Relaxed structures from a DFT study of these cases:
- an O vacancy with added S near the interface of amorphous Al2O3 on amorphous InGaZnO4
- an O vacancy near the interface of amorphous Al2O3 on amorphous InGaZnO4

They can include metastable forms and reference structures, such as a clean host or a free molecule. Learned potentials proposed many of the starting structures, and made any amorphous part.

A periodic cell (Al52Ga20In20O157SZn20), relaxed in r2SCAN:
270
Lattice="11 0 0 0 11 0 0 0 25.6374" pbc="T T T"
O 0.27 9.897 0.23
Ga 8.294 3.695 0.306
O 7.559 9.455 0.259
In 2.56 3.941 0.505
Zn 6.907 0.22 0.707
Zn 3.545 0.543 0.703
O 5.706 7.17 0.688
Ga 5.693 5.283 1.083
O 8.96 5.285 1.06
In 10.932 6.117 1.135
In 3.581 7.496 1.119
O 1.39 7.699 1.147
In 9.405 9.077 1.069
O 5.836 3.213 1.189
O 3.838 5.368 1.344
O 9.077 2.64 1.64
O 0.388 0.95 1.747
O 3.088 2.19 1.684
Zn 10.987 2.884 1.656
O 3.323 9.859 1.693
Zn 1.45 9.635 1.814
O 0.918 4.489 2.175
O 5.816 0.285 2.399
O 9.65 7.492 2.526
O 8.783 10.557 2.525
Ga 5.804 2.116 2.593
O 6.418 5.56 2.87
Zn 8.45 5.759 2.912
Ga 10.353 0.305 3.109
O 4.343 7.716 3.117
Ga 2.884 2.043 3.479
Zn 8.878 2.868 3.545
O 0.384 9.706 3.462
In 4.285 9.911 3.55
O 1.125 6.723 3.741
O 7.161 2.105 3.855
O 4.629 2.71 3.923
Ga 10.749 7.932 3.943
Zn 5.025 4.719 3.996
Ga 1.359 4.881 3.972
O 9.371 4.569 4.249
In 7.422 10.938 4.219
O 1.598 3.017 4.282
Zn 2.943 7.12 4.333
In 6.093 7.359 4.306
O 2.949 0.456 4.423
O 10.077 1.445 4.522
O 6.034 9.431 4.542
O 3.236 5.179 4.588
Zn 1.525 10.101 4.998
O 7.969 6.954 5.052
O 3.004 8.883 5.119
Ga 5.845 2.482 5.508
O 6.252 4.297 5.542
Zn 0.163 2.863 5.603
O 8.774 10.105 5.612
O 10.713 8.136 5.732
O 0.882 4.891 5.928
O 6.727 0.976 6.032
In 8.34 5.043 5.974
O 5.074 6.866 6.125
In 2.829 4.101 6.426
Zn 2.912 0.93 6.579
O 4.254 2.415 6.584
In 9.78 0.521 6.692
Zn 0.379 6.57 6.714
In 8.746 8.265 6.658
O 0.821 10.76 6.663
In 3.989 8.413 6.921
O 1.602 2.434 7.037
O 9.767 2.639 7.043
O 4.22 10.546 7.289
Zn 5.707 5.463 7.39
O 9.495 6.311 7.375
O 1.865 7.735 7.536
O 7.487 4.511 7.833
O 7.049 8.856 7.806
Ga 0.86 9.304 7.8
In 6.501 10.903 7.764
O 4.065 4.564 8.053
O 8.493 0.492 8.415
O 10.143 9.023 8.417
Ga 4.452 2.751 8.524
In 8.124 2.653 8.602
In 0.287 2.972 8.629
O 6.121 1.952 8.666
Zn 8.637 5.598 9.026
O 4.263 8.482 9.03
O 2.017 9.849 9.231
Ga 3.946 10.406 9.173
O 5.974 6.202 9.299
O 10.944 1.088 9.432
O 3.433 1.303 9.352
Zn 2.389 7.855 9.543
O 9.605 3.912 9.624
O 1.863 3.726 9.744
In 6.334 8.247 9.675
O 5.747 10.487 9.875
Zn 1.627 0.521 10.038
Ga 9.996 8.081 10.009
O 0.555 7.142 10.156
O 8.381 7.166 10.2
Ga 4.784 5.305 10.339
O 4.629 3.458 10.407
In 9.373 0.307 10.492
Zn 6.09 1.462 10.613
O 3.224 6.441 10.638
O 8.021 1.875 10.72
In 1.378 5.402 10.878
Ga 2.986 2.805 11.041
O 9.822 9.437 11.317
O 2.049 1.358 11.683
In 9.287 3.27 11.79
O 3.338 9.292 11.825
Zn 7.473 6.411 11.905
O 0.094 4.281 11.994
Ga 4.208 7.514 12.003
O 5.91 8.463 11.966
O 7.71 4.556 12.142
O 5.306 5.941 12.058
O 5.061 1.19 12.204
Zn 5.013 10.284 12.3
O 2.683 4.11 12.398
O 10.076 1.251 12.533
Ga 0.875 1.096 13.053
Ga 9.832 8.796 13.091
O 8.268 7.715 13.214
O 0.546 8 13.349
Ga 2.246 9.017 13.328
Al 1.121 3.988 13.38
Zn 4.12 4.975 13.464
O 3.242 7.316 13.543
Ga 5.739 1.955 13.701
O 7.589 2.212 13.8
Al 7.35 4.117 13.85
O 5.565 3.76 13.875
Ga 6.678 8.433 13.855
O 1.314 10.573 13.906
O 6.224 10.203 14.053
O 1.103 2.475 14.206
O 1.438 5.328 14.372
S 9.587 4.247 14.47
O 9.475 9.927 14.49
In 9.133 1.091 14.729
Al 0.747 6.877 14.762
O 7.168 5.57 14.953
O 3.094 9.281 15.062
O 5.633 7.654 15.245
O 5.196 1.404 15.404
O 4.023 5.715 15.374
Al 3.636 7.564 15.4
O 10.199 7.204 15.502
Al 8.674 6.272 15.743
Al 1.853 10.376 15.69
Al 6.115 10.911 15.683
O 2.953 3.387 15.842
Al 5.68 5.699 15.944
Al 2.322 5.083 16.037
O 1.963 7.008 16.018
Al 9.746 8.913 15.974
Al 1.278 2.495 16.072
O 7.778 0.246 16.216
O 10.428 1.874 16.227
O 8.121 8.111 16.201
O 2.116 0.964 16.297
Al 4.471 2.74 16.434
O 0.357 9.621 16.4
O 0.61 4.176 16.585
Al 9.798 3.541 16.744
O 5.664 4.049 16.77
O 5.505 9.746 16.824
Al 6.493 8.182 16.942
O 8.806 5.114 17.139
O 8.011 2.744 17.207
O 3.997 7.689 17.328
O 6.497 6.371 17.427
Al 7.222 4.26 17.607
O 2.648 10.119 17.679
Al 7.871 1.102 17.779
O 2.559 5.199 17.839
O 4.203 1.879 17.94
Al 4.157 9.33 17.875
Al 0.88 9.521 18.119
Al 2.542 0.995 18.169
O 1.427 2.448 18.164
Al 2.688 6.88 18.264
Al 1.105 4.285 18.458
O 10.144 3.396 18.584
O 1.318 7.913 18.633
O 10.116 9.022 18.622
O 6.448 0.515 18.663
O 6.788 8.503 18.71
O 9.3 0.757 18.762
O 0.801 0.123 18.925
Al 10.841 1.764 18.872
O 0.035 5.676 18.879
Al 7.164 6.756 19.137
O 7.411 4.669 19.328
Al 9.392 4.974 19.272
Al 10.634 7.364 19.306
O 8.886 6.755 19.399
Al 5.058 1.474 19.481
O 4.541 9.328 19.645
Al 9.453 10.253 19.697
Al 6.369 9.943 19.805
O 3.291 0.821 19.911
O 3.429 6.742 19.913
O 1.839 4.208 20.279
O 5.926 6.363 20.359
O 5.925 2.767 20.466
O 0.402 1.841 20.596
O 7.962 10.189 20.555
Al 4.81 7.727 20.734
Al 0.956 0.116 20.798
Al 6.113 4.593 20.777
O 5.533 0.322 20.904
O 2.055 9.693 20.896
O 9.737 4.647 20.996
Al 2.914 5.441 20.978
O 0.056 7.41 21.036
Al 3.741 10.422 20.984
O 10.408 10.315 21.142
Al 1.319 3.006 21.462
O 6.181 8.748 21.466
O 4.337 4.555 21.626
Al 6.55 1.63 21.819
Al 0.043 5.723 21.838
Al 1.641 8.099 21.773
O 3.613 8.2 22.028
O 1.827 6.235 22.132
Al 7.563 9.584 22.162
O 8.217 2.299 22.254
O 7.148 4.819 22.308
Al 8.815 4.132 22.409
O 2.683 2.409 22.499
O 0.997 0.357 22.616
O 0.483 3.969 22.649
O 3.857 10.893 22.8
Al 4.115 3.358 22.918
Al 10.583 10.172 22.921
O 6.976 0.081 23.046
O 9.025 9.036 23.034
O 5.582 2.377 23.145
O 9.793 5.883 23.149
Al 2.463 0.825 23.338
O 0.734 8.764 23.295
Al 6.562 5.726 23.719
O 5.006 6.4 23.668
Al 4.142 7.879 23.653
Al 9.275 7.416 23.784
Al 5.339 10.801 23.772
Al 8.655 1.655 23.866
O 9.965 0.494 24.216
O 9.298 3.485 24.193
O 7.573 7.12 24.218
Al 0.08 3.929 24.324
O 5.367 9.093 24.269
O 4.033 3.454 24.697
O 2.845 8.06 24.809
O 2.144 0.545 25.01
Al 5.697 2.637 25.029
Al 1.046 8.361 25.025
O 6.678 4.565 25.1
O 7.486 1.927 25.204
O 0.996 5.14 25.205
Al 6.56 8.188 25.218
O 5.189 0.789 25.26
O 10.25 7.644 25.262
O 0.562 2.576 25.359
Al 0.422 0.74 25.505

A periodic cell (Al52Ga20In20O157SZn20, charge +4), relaxed in HSE06:
270
Lattice="11 0 0 0 11 0 0 0 25.6374" pbc="T T T"
O 7.528 9.467 0.231
O 0.232 9.916 0.202
Ga 8.282 3.759 0.285
In 2.576 3.954 0.493
O 5.637 7.182 0.611
Zn 6.944 0.25 0.725
Zn 3.533 0.573 0.704
Ga 5.667 5.31 1.042
In 9.371 9.098 1.007
O 5.806 3.255 1.147
O 8.966 5.308 1.129
In 3.542 7.507 1.094
In 10.928 6.145 1.168
O 1.369 7.729 1.153
O 3.816 5.382 1.356
O 9.084 2.67 1.565
Zn 10.99 2.913 1.614
O 0.385 0.973 1.712
O 3.059 2.227 1.717
O 3.261 9.917 1.706
Zn 1.395 9.686 1.796
O 0.899 4.495 2.234
O 5.744 0.337 2.388
O 8.681 10.658 2.372
Ga 5.633 2.168 2.539
O 9.616 7.574 2.506
O 6.361 5.622 2.833
Zn 8.389 5.909 2.913
Ga 10.248 0.364 2.987
O 4.261 7.763 3.076
Zn 8.71 2.955 3.394
O 0.297 9.792 3.439
Ga 2.768 2.113 3.506
In 4.199 9.965 3.535
O 7.025 2.209 3.777
O 1.023 6.77 3.766
O 4.521 2.796 3.902
Zn 4.915 4.79 3.894
Ga 10.695 8.033 3.922
Ga 1.363 4.945 3.983
In 7.291 0.001 4.065
In 5.99 7.421 4.232
Zn 2.848 7.199 4.272
O 9.991 1.545 4.371
O 9.352 4.491 4.358
O 2.891 0.533 4.453
O 1.579 3.083 4.48
O 5.947 9.481 4.502
O 3.174 5.266 4.614
O 7.902 6.964 4.872
Zn 1.453 10.203 4.958
O 2.906 8.953 5.075
O 8.714 10.129 5.344
Ga 5.786 2.564 5.414
Zn 10.765 3.277 5.385
O 6.14 4.398 5.499
O 10.61 8.221 5.724
O 6.666 1.045 5.91
In 8.18 5.128 5.922
O 0.823 4.965 5.982
O 5.028 6.975 6.077
In 9.739 0.612 6.308
In 2.744 4.098 6.396
In 8.612 8.325 6.437
Zn 2.887 1.007 6.538
O 4.262 2.473 6.575
O 0.722 10.833 6.644
Zn 0.252 6.64 6.685
In 3.851 8.445 6.856
O 9.867 2.623 7.015
Zn 5.567 5.457 7.244
O 9.324 6.42 7.309
O 4.139 10.569 7.268
O 1.81 2.51 7.405
O 1.749 7.824 7.494
In 6.365 10.936 7.572
O 7.034 8.942 7.655
O 7.443 4.432 7.755
Ga 0.795 9.397 7.79
O 8.473 0.49 8.027
O 3.963 4.6 8.074
In 8.11 2.578 8.428
Ga 4.407 2.729 8.503
O 6.1 1.912 8.644
In 0.3 3.028 8.642
O 10.122 9.149 8.59
Zn 8.537 5.552 8.931
O 4.135 8.46 8.979
O 5.893 6.233 9.108
Ga 3.862 10.402 9.137
O 1.941 9.909 9.236
In 6.255 8.242 9.429
O 3.428 1.292 9.465
Zn 2.299 7.764 9.462
O 9.512 3.8 9.565
O 5.716 10.387 9.727
In 9.319 10.808 9.807
O 10.826 1.286 9.86
Ga 10.004 7.904 10.023
Zn 1.574 0.529 10.134
Ga 4.641 5.323 10.078
O 0.577 7.024 10.091
O 8.292 7.152 10.078
O 4.526 3.495 10.309
O 1.441 3.722 10.366
Zn 6.175 1.229 10.505
O 8.127 1.405 10.558
O 3.167 6.413 10.704
Ga 2.987 2.758 11.066
In 9.708 2.49 11.342
O 9.801 9.323 11.25
In 1.293 5.54 11.383
O 2.112 1.284 11.8
O 5.458 5.957 11.796
Zn 7.372 6.591 11.76
O 10.137 5.744 11.906
Ga 4.248 7.535 11.901
O 3.326 9.257 11.907
O 5.89 8.503 11.993
O 5.264 1.162 12.188
O 7.992 4.678 12.365
Zn 4.964 10.291 12.366
O 3.115 3.854 12.591
S 9.578 4.589 12.725
O 10.136 1.064 12.825
Ga 9.806 8.759 13.003
Ga 0.946 1.001 13.157
O 8.225 7.728 13.183
Zn 4.383 5.187 13.303
O 0.58 7.968 13.272
Ga 2.237 8.953 13.367
O 3.439 7.11 13.501
O 1.123 5.189 13.558
Ga 5.858 1.955 13.677
O 5.605 3.78 13.841
Ga 6.657 8.469 13.807
Al 2.072 3.732 13.931
Al 7.295 4.099 13.928
O 7.73 2.374 13.971
O 1.417 10.512 14.019
O 6.22 10.222 14.1
O 1.03 2.441 14.257
Al 0.656 6.631 14.479
O 9.541 9.82 14.476
In 9.145 0.933 14.718
O 7.391 5.479 14.985
O 3.082 9.089 15.077
O 10.165 7.031 15.331
O 5.788 7.572 15.263
O 5.225 1.434 15.356
Al 3.622 7.411 15.379
O 4.115 5.655 15.487
O 2.952 3.462 15.575
O 1.9 6.674 15.687
Al 6.102 10.915 15.723
Al 1.943 10.292 15.774
Al 5.8 5.715 15.932
Al 9.902 8.799 15.88
Al 8.619 6.391 15.968
Al 1.125 2.406 16.113
O 7.771 0.259 16.206
O 10.329 1.956 16.156
O 2.103 0.961 16.292
Al 2.375 5.064 16.264
O 8.281 8.148 16.336
Al 4.527 2.767 16.37
O 0.632 4.177 16.417
O 0.422 9.519 16.434
O 5.751 4.043 16.729
O 5.503 9.68 16.803
Al 9.818 3.475 16.938
Al 6.6 8.214 16.949
O 8.899 4.999 17.009
O 8.074 2.719 17.305
O 3.904 7.6 17.315
O 6.711 6.352 17.367
Al 7.278 4.235 17.63
O 2.687 10.093 17.613
Al 7.894 1.059 17.802
O 4.188 1.96 17.879
Al 4.166 9.244 17.872
O 2.568 5.151 17.974
O 1.411 2.465 18.108
Al 2.565 0.99 18.16
Al 0.919 9.488 18.174
Al 2.763 6.83 18.455
O 6.43 0.49 18.603
Al 1.115 4.248 18.644
O 1.373 7.851 18.603
O 9.35 0.722 18.749
O 10.228 3.385 18.68
O 6.797 8.471 18.708
O 10.213 9.005 18.72
O 0.874 0.135 18.911
Al 10.877 1.713 18.948
O 0.044 5.648 18.879
Al 7.214 6.75 19.172
O 7.499 4.679 19.323
Al 10.691 7.344 19.343
Al 5.076 1.468 19.448
Al 9.421 4.977 19.397
O 8.936 6.747 19.382
O 4.548 9.269 19.629
Al 9.469 10.226 19.727
O 3.358 0.786 19.831
Al 6.361 9.916 19.819
O 3.473 6.694 20.037
O 5.947 6.328 20.332
O 5.958 2.759 20.43
O 1.847 4.207 20.364
O 7.963 10.185 20.533
O 0.471 1.835 20.613
Al 0.975 0.098 20.831
Al 6.117 4.57 20.813
Al 4.858 7.701 20.812
O 5.553 0.308 20.865
O 2.058 9.684 20.856
Al 3.761 10.392 20.974
O 9.787 4.64 21.068
Al 2.937 5.42 21.117
O 0.124 7.368 21.051
O 10.411 10.35 21.159
O 6.221 8.734 21.44
Al 1.325 2.992 21.549
O 4.366 4.51 21.65
Al 6.571 1.617 21.813
Al 1.664 8.116 21.819
Al 0.086 5.729 21.935
O 3.624 8.278 22.027
O 1.866 6.256 22.23
Al 7.577 9.598 22.163
O 8.223 2.323 22.261
O 7.158 4.836 22.308
O 2.699 2.39 22.516
Al 8.813 4.15 22.458
O 1.018 0.349 22.621
O 0.528 3.999 22.705
O 3.876 10.912 22.769
Al 4.133 3.318 22.935
Al 10.581 10.19 22.943
O 6.979 0.09 23.017
O 9.036 9.049 23.025
O 5.59 2.347 23.133
O 9.793 5.898 23.179
Al 2.482 0.805 23.349
O 0.732 8.78 23.295
O 5.013 6.455 23.535
Al 6.554 5.765 23.702
Al 4.133 7.921 23.657
Al 9.266 7.436 23.794
Al 5.347 10.838 23.767
Al 8.656 1.682 23.873
O 9.969 0.525 24.196
O 9.304 3.513 24.205
O 7.561 7.155 24.2
O 5.355 9.128 24.242
Al 0.081 3.951 24.364
O 4.05 3.466 24.693
O 2.826 8.064 24.803
O 2.144 0.542 25.009
Al 5.702 2.626 25.021
Al 1.027 8.374 25.03
O 6.691 4.624 25.092
O 7.477 1.956 25.188
Al 6.533 8.216 25.19
O 5.185 0.805 25.263
O 0.587 2.587 25.346
O 0.987 5.143 25.268
O 10.244 7.652 25.262
Al 0.422 0.758 25.48

A periodic cell (Al52Ga20In20O157SZn20, charge +3, net moment 1 μB), relaxed in HSE06:
270
Lattice="11 0 0 0 11 0 0 0 25.6374" pbc="T T T"
O 7.534 9.458 0.226
O 0.221 9.905 0.202
Ga 8.28 3.731 0.293
In 2.559 3.971 0.495
O 5.65 7.192 0.636
Zn 6.913 0.23 0.698
Zn 3.518 0.572 0.69
O 8.952 5.317 1.04
In 9.37 9.076 1.031
Ga 5.669 5.313 1.052
In 10.918 6.131 1.106
In 3.543 7.508 1.087
O 1.366 7.716 1.124
O 5.831 3.242 1.167
O 3.819 5.391 1.327
O 9.084 2.682 1.608
Zn 10.998 2.91 1.62
O 0.374 0.964 1.71
O 3.07 2.223 1.672
O 3.276 9.905 1.695
Zn 1.406 9.66 1.787
O 0.908 4.53 2.162
O 5.802 0.325 2.389
O 8.733 10.603 2.434
O 9.632 7.533 2.5
Ga 5.762 2.154 2.567
O 6.375 5.614 2.838
Zn 8.42 5.811 2.878
Ga 10.299 0.328 3.03
O 4.272 7.745 3.084
O 0.344 9.752 3.448
Ga 2.853 2.082 3.461
Zn 8.845 2.919 3.496
In 4.208 9.928 3.536
O 7.125 2.168 3.823
O 1.075 6.752 3.777
O 4.599 2.743 3.908
Zn 4.981 4.748 3.941
Ga 10.717 7.985 3.918
Ga 1.35 4.916 3.96
In 7.322 10.956 4.094
O 9.335 4.609 4.232
O 1.569 3.058 4.256
Zn 2.897 7.155 4.316
In 6.015 7.396 4.253
O 2.918 0.504 4.433
O 10.063 1.485 4.442
O 5.955 9.457 4.499
O 3.213 5.209 4.599
O 7.882 6.974 4.994
Zn 1.463 10.152 5.008
O 2.938 8.926 5.114
O 8.687 10.089 5.434
Ga 5.865 2.539 5.451
O 6.217 4.367 5.518
Zn 0.19 2.928 5.601
O 10.632 8.185 5.715
In 8.303 5.096 5.921
O 6.702 0.999 5.952
O 0.9 4.926 5.96
O 5.019 6.945 6.093
In 9.698 0.558 6.399
In 2.846 4.153 6.441
Zn 3.008 1.002 6.472
In 8.644 8.285 6.514
O 4.315 2.491 6.599
Zn 0.331 6.622 6.667
O 0.682 10.779 6.658
In 3.901 8.449 6.9
O 1.677 2.444 7.014
O 9.851 2.603 7.029
Zn 5.697 5.494 7.282
O 9.431 6.405 7.331
O 4.207 10.585 7.272
O 1.773 7.825 7.562
In 6.463 10.923 7.658
O 7.53 4.465 7.771
O 7.105 8.921 7.799
Ga 0.804 9.401 7.852
O 4.087 4.606 8.082
O 8.513 0.502 8.172
In 8.188 2.628 8.524
Ga 4.536 2.771 8.519
In 0.353 2.874 8.593
O 6.188 1.938 8.655
O 10.152 9.199 8.682
Zn 8.654 5.578 8.947
O 4.23 8.51 9
Ga 3.941 10.447 9.142
O 6.001 6.256 9.165
O 2.025 9.921 9.242
O 3.482 1.35 9.432
Zn 2.367 7.877 9.538
O 9.655 3.877 9.582
In 6.314 8.263 9.603
O 10.961 1.233 9.789
O 1.873 3.686 9.759
O 5.76 10.474 9.797
In 9.382 10.972 10.015
Ga 4.774 5.341 10.146
Ga 10.019 7.989 10.094
Zn 1.644 0.488 10.208
O 0.589 7.088 10.202
O 8.418 7.069 10.219
O 4.701 3.504 10.363
Zn 6.235 1.343 10.569
O 8.186 1.642 10.623
O 3.248 6.437 10.625
In 1.389 5.339 10.86
Ga 3.084 2.752 10.964
O 9.84 9.387 11.359
In 9.497 3.023 11.595
O 2.132 1.387 11.805
O 3.304 9.287 11.839
O 5.469 5.969 11.89
Zn 7.591 6.27 11.884
Ga 4.254 7.534 11.916
O 5.888 8.537 11.916
O 0.188 4.197 12.101
O 5.212 1.213 12.196
Zn 4.951 10.324 12.302
O 2.846 4.095 12.353
O 8.226 4.502 12.416
O 10.097 1.301 12.814
Ga 0.903 1.07 13.119
Ga 9.832 8.741 13.098
O 8.261 7.69 13.184
Al 1.392 3.938 13.344
Zn 4.293 5.059 13.268
Ga 2.257 8.962 13.349
O 3.373 7.28 13.504
O 0.552 7.943 13.454
Ga 5.801 1.977 13.717
Ga 6.683 8.461 13.728
O 5.654 3.808 13.816
Al 7.409 4.053 13.881
O 7.653 2.271 14.021
O 6.212 10.209 14.034
O 1.35 10.535 13.952
O 1.119 2.495 14.255
O 1.546 5.281 14.413
O 9.497 9.812 14.541
In 9.125 0.911 14.715
S 10.11 4.289 14.792
Al 0.754 6.816 14.839
O 7.419 5.452 15.002
O 3.162 9.252 15.042
O 5.767 7.605 15.199
O 4.172 5.7 15.302
Al 3.757 7.564 15.345
O 5.168 1.421 15.387
O 10.192 7.053 15.659
Al 1.906 10.31 15.72
Al 6.068 10.896 15.656
O 2.886 3.387 15.888
Al 2.582 5.146 15.933
Al 5.824 5.657 15.852
O 2.085 6.99 15.975
Al 9.819 8.841 16.019
Al 1.223 2.418 16.074
O 0.017 4.128 16.122
O 7.725 0.184 16.208
O 10.335 1.778 16.246
Al 8.545 6.371 16.157
O 2.091 0.926 16.326
O 8.188 8.162 16.36
O 0.415 9.538 16.414
Al 4.428 2.713 16.454
O 5.63 4.048 16.758
O 5.478 9.713 16.782
Al 6.495 8.205 16.938
Al 9.524 3.235 16.964
O 8.752 4.903 17.184
O 7.847 2.603 17.31
O 6.682 6.348 17.318
O 4.081 7.625 17.316
Al 7.123 4.157 17.695
O 2.449 5.167 17.735
O 2.665 10.061 17.655
Al 7.794 0.931 17.814
Al 4.177 9.281 17.882
O 4.15 1.88 17.964
O 1.308 2.566 18.017
Al 0.912 9.478 18.145
Al 2.513 0.958 18.172
Al 2.721 6.844 18.224
O 1.324 7.828 18.574
O 10.171 8.98 18.646
O 6.358 0.412 18.668
O 9.278 0.651 18.736
O 10.004 3.266 18.67
Al 1.245 4.272 18.69
O 6.723 8.445 18.714
O 0.843 0.156 18.857
Al 10.795 1.697 18.892
O 0.037 5.545 18.856
Al 7.162 6.724 19.146
O 8.907 6.695 19.246
Al 9.365 4.901 19.285
Al 10.664 7.287 19.267
O 7.367 4.656 19.36
Al 5.014 1.426 19.512
O 4.504 9.285 19.645
Al 9.433 10.171 19.712
Al 6.322 9.887 19.849
O 3.249 0.781 19.907
O 3.428 6.665 19.876
O 1.937 4.157 20.335
O 5.907 6.335 20.338
O 0.468 1.851 20.543
O 5.896 2.735 20.456
O 7.939 10.127 20.543
Al 4.798 7.698 20.728
Al 0.974 0.113 20.782
Al 6.08 4.568 20.818
O 2.01 9.654 20.832
O 5.495 0.29 20.912
O 9.71 4.658 21.004
O 0.039 7.364 20.991
Al 3.707 10.364 20.998
Al 2.941 5.455 21.055
O 10.408 10.349 21.115
O 6.16 8.725 21.445
Al 1.329 2.969 21.524
O 4.343 4.541 21.66
Al 6.536 1.609 21.83
Al 1.596 8.096 21.766
Al 0.011 5.723 21.867
O 3.579 8.203 21.985
O 1.799 6.241 22.131
O 8.195 2.308 22.247
Al 7.532 9.57 22.174
O 7.123 4.825 22.311
Al 8.784 4.143 22.424
O 2.686 2.4 22.532
O 1.001 0.37 22.575
O 0.47 3.979 22.635
O 3.825 10.868 22.789
Al 4.117 3.341 22.947
Al 10.563 10.193 22.904
O 6.949 0.075 23.017
O 9.017 9.042 23.003
O 5.565 2.35 23.145
O 9.759 5.894 23.142
Al 2.451 0.806 23.344
O 0.708 8.777 23.262
O 4.983 6.433 23.595
Al 4.117 7.909 23.63
Al 6.531 5.751 23.711
Al 9.247 7.43 23.778
Al 5.317 10.825 23.762
Al 8.654 1.687 23.862
O 9.959 0.513 24.169
O 9.288 3.501 24.175
O 7.541 7.15 24.185
O 5.346 9.113 24.228
Al 0.07 3.928 24.318
O 4.039 3.468 24.704
O 2.815 8.076 24.78
O 2.115 0.525 24.999
Al 5.694 2.635 25.033
Al 1.017 8.38 25.006
O 6.667 4.602 25.09
O 7.478 1.946 25.188
O 0.985 5.132 25.194
O 10.236 7.652 25.236
Al 6.525 8.21 25.19
O 5.175 0.797 25.255
O 0.55 2.571 25.325
Al 0.398 0.747 25.485
